Relaxed point defects in GaAl3P4 (P-43m)

Each is one defect in a periodic cell, named by the atoms that it adds and removes. Nearby atoms may have rearranged, and its site needn't be the most stable one. Unless it was free, the lattice is the bulk crystal's, which may come from another functional.

Cd in place of one Ga atom (Al18CdGa5P24, charge -1), relaxed in r2SCAN:
48
Lattice="-5.4738 -5.4738 5.4738 -5.4738 5.4738 5.4738 -5.4738 0 -10.9475" pbc="T T T"
P -6.826 1.352 -6.861
Al -8.196 -2.715 -5.456
Ga -5.46 0.004 -5.497
Al -8.193 2.714 -5.499
P -6.818 -1.344 -4.105
P -9.58 1.372 -4.109
P -9.485 -4.01 -4.014
Al -2.749 0.023 -2.76
Al -10.928 -2.716 -2.726
Al -5.469 -2.728 -2.734
Al -13.672 -0.022 -2.744
Al -8.211 0.01 -2.745
Al -10.969 2.712 -2.719
P -4.09 -1.372 -1.378
P -9.578 -1.339 -1.353
P -6.841 1.377 -1.378
P -9.57 4.097 -1.38
P -6.83 -4.093 -1.349
P -12.323 1.351 -1.344
Al -8.209 -2.718 -0.003
Ga -10.955 0.002 0.02
Ga -5.461 0.004 -0.026
Al -8.211 2.74 -0.004
P -9.589 -4.093 1.344
P -6.839 -1.337 1.346
P -4.092 1.351 1.34
P -12.327 -1.372 1.372
P -9.578 1.377 1.373
P -6.848 4.095 1.372
Al -10.95 -2.729 2.728
Al -5.491 -2.717 2.719
Al -8.208 0.009 2.739
Al -2.747 -0.024 2.739
Al -5.452 2.711 2.713
Al -13.67 0.024 2.752
P -6.934 -4.011 4.006
P -4.017 4.003 4.011
P -4.114 -1.371 4.111
P -9.599 -1.347 4.099
P -6.84 1.371 4.104
Al -8.221 -2.716 5.449
Ga -10.958 0.002 5.489
Ga -5.472 -0.009 5.471
Al -8.226 2.714 5.493
P -6.832 -1.369 6.831
P -9.594 1.351 6.854
P -6.927 4.006 6.927
Cd -10.945 -0.001 10.942

Cd in place of one Ga atom (Al18CdGa5P24, charge +1, atomic moments summing to 1 μB), relaxed in r2SCAN:
48
Lattice="-5.4738 -5.4738 5.4738 -5.4738 5.4738 5.4738 -5.4738 0 -10.9475" pbc="T T T"
P -6.829 1.354 -6.844
Al -8.17 -2.71 -5.503
Ga -5.463 -0.014 -5.484
Al -8.182 2.726 -5.477
P -6.833 -1.355 -4.1
P -9.577 1.387 -4.114
P -9.45 -3.992 -3.987
Al -8.211 0.016 -2.75
Al -2.774 -0.032 -2.773
Al -10.969 -2.711 -2.714
Al -10.936 2.731 -2.723
Al -5.474 2.731 -2.736
P -14.92 -1.433 -1.488
P -6.833 -4.093 -1.356
P -9.564 -1.351 -1.368
P -4.115 -1.38 -1.378
P -12.309 1.355 -1.368
P -6.838 1.366 -1.369
P -9.567 4.097 -1.366
Al -8.211 -2.733 -0.003
Ga -10.945 -0.004 0.009
Ga -5.473 -0.007 -0.014
Al -8.208 2.722 -0.003
P -9.588 -4.095 1.352
P -12.305 -1.376 1.371
P -6.854 -1.355 1.365
P -9.579 1.368 1.366
P -4.112 1.356 1.36
P -6.85 4.1 1.361
P -1.499 -1.433 1.485
Al -5.449 -2.716 2.71
Al -8.207 0.016 2.744
Al -10.948 2.73 2.729
Al -5.479 2.733 2.716
Al -13.645 -0.033 2.768
Al -2.783 0.012 2.777
P -6.976 -3.993 3.989
P -9.588 -1.352 4.092
P -4.127 -1.37 4.127
P -6.839 1.388 4.107
Al -8.251 -2.703 5.493
Ga -10.954 -0.013 5.476
Ga -5.471 0.02 5.469
Al -8.234 2.726 5.468
Cd -5.467 5.418 5.463
P -6.814 -1.367 6.811
P -9.588 1.354 6.84
Al -8.16 0.005 8.162

Cd in place of one Ga atom (Al18CdGa5P24, atomic moments summing to 0.5 μB), relaxed in r2SCAN:
48
Lattice="-5.4738 -5.4738 5.4738 -5.4738 5.4738 5.4738 -5.4738 0 -10.9475" pbc="T T T"
P -6.817 1.347 -6.854
P -9.477 4.004 -6.931
P -9.583 -1.356 -6.834
Al -8.169 -2.692 -5.487
Ga -5.44 0 -5.489
Al -8.187 2.7 -5.494
P -6.814 -1.338 -4.105
P -9.575 1.369 -4.109
P -9.479 -3.967 -4.026
Al -10.961 -2.701 -2.721
Al -5.47 -2.733 -2.742
Al -8.207 0.011 -2.744
Al -2.739 -0.007 -2.737
Al -10.961 2.705 -2.725
P -6.85 -4.09 -1.368
P -4.099 -1.383 -1.372
P -9.573 -1.344 -1.36
P -12.322 1.348 -1.353
P -6.835 1.374 -1.371
P -9.57 4.09 -1.38
Al -8.209 -2.719 -0.002
Ga -10.957 -0.002 0.014
Ga -5.458 0.002 -0.023
Al -8.209 2.73 -0.002
P -4.095 1.352 1.349
P -9.571 -4.09 1.362
P -12.32 -1.382 1.364
P -6.841 -1.341 1.35
P -9.583 1.372 1.366
P -6.848 4.093 1.375
Al -10.95 -2.734 2.734
Al -5.461 -2.7 2.714
Al -13.679 -0.013 2.733
Al -8.21 0.01 2.737
Al -2.744 -0.017 2.742
Al -5.46 2.707 2.722
P -6.935 -3.967 4.023
P -9.605 -1.339 4.095
P -6.846 1.37 4.105
Al -8.248 -2.691 5.478
Ga -10.975 -0.004 5.48
Ga -5.473 0 5.47
Al -8.232 2.702 5.491
Cd -5.474 5.429 5.467
P -6.836 -1.354 6.828
P -9.605 1.347 6.848
P -6.938 4.004 6.928
Al -8.201 -0.014 8.199
